Relaxed crystal structures

Th2SbON (I-4m2), relaxed in r2SCAN+D4:
{"group": "I-4m2", "cell": {"a": 4.04, "c": 12.86}, "sites": [["Th", "4e", 0, 0, 0.3453], ["Sb", "2a", 0, 0, 0], ["N", "2c", 0, 0.5, 0.25], ["O", "2d", 0, 0.5, 0.75]]}

SbOBr (P4/nmm), relaxed in r2SCAN+D4:
{"group": "P4/nmm", "origin": 2, "cell": {"a": 3.803, "c": 8.32}, "sites": [["Sb", "2c", 0.25, 0.25, 0.1453], ["O", "2a", 0.75, 0.25, 0], ["Br", "2c", 0.25, 0.25, 0.6672]]}

Lu2SbO3Br3 (C2/m), relaxed in r2SCAN+D4:
{"group": "C2/m", "cell": {"a": 5.336, "b": 5.339, "c": 25.237, "beta": 89.37}, "sites": [["Sb", "4i", 0.2193, 0, 0.0488], ["Lu", "4i", 0.2563, 0, 0.3775], ["Lu", "4i", 0.7608, 0, 0.2907], ["O", "4g", 0, 0.2419, 0], ["O", "8j", 0.0086, 0.25, 0.3341], ["Br", "4i", 0.7613, 0, 0.1119], ["Br", "4i", 0.2641, 0, 0.2257], ["Br", "4i", 0.753, 0, 0.4424]]}

Lu2SbO3Br3 (P-3m1), relaxed in r2SCAN+D4:
{"group": "P-3m1", "cell": {"a": 3.775, "c": 29.876}, "sites": [["Sb", "2d", "1/3", "2/3", 0.0497], ["O", "2d", "2/3", "1/3", 0.0261], ["Br", "2c", 0, 0, 0.1169], ["Br", "2d", "1/3", "2/3", 0.2264], ["Lu", "2c", 0, 0, 0.2894], ["O", "2d", "2/3", "1/3", 0.3075], ["O", "2c", 0, 0, 0.3633], ["Lu", "2d", "2/3", "1/3", 0.3814], ["Br", "2d", "1/3", "2/3", 0.4443]]}

La3SbO3F3 (R-3m), relaxed in r2SCAN+D4:
{"group": "R-3m", "cell": {"a": 4.031, "c": 77.267}, "sites": [["La", "6c", 0, 0, 0.353], ["La", "6c", 0, 0, 0.0676], ["La", "6c", 0, 0, 0.7734], ["Sb", "6c", 0, 0, 0.8229], ["O", "6c", 0, 0, 0.6782], ["O", "6c", 0, 0, 0.7426], ["O", "6c", 0, 0, 0.0984], ["F", "6c", 0, 0, 0.0339], ["F", "6c", 0, 0, 0.3867], ["F", "6c", 0, 0, 0.454]]}

La3SbO3F3 (R-3m), relaxed in r2SCAN+D4:
{"group": "R-3m", "cell": {"a": 4.033, "c": 76.293}, "sites": [["La", "6c", 0, 0, 0.3533], ["La", "6c", 0, 0, 0.0684], ["La", "6c", 0, 0, 0.7747], ["Sb", "6c", 0, 0, 0.156], ["O", "6c", 0, 0, 0.6783], ["O", "6c", 0, 0, 0.7435], ["O", "6c", 0, 0, 0.0995], ["F", "6c", 0, 0, 0.0343], ["F", "6c", 0, 0, 0.3874], ["F", "6c", 0, 0, 0.4551]]}
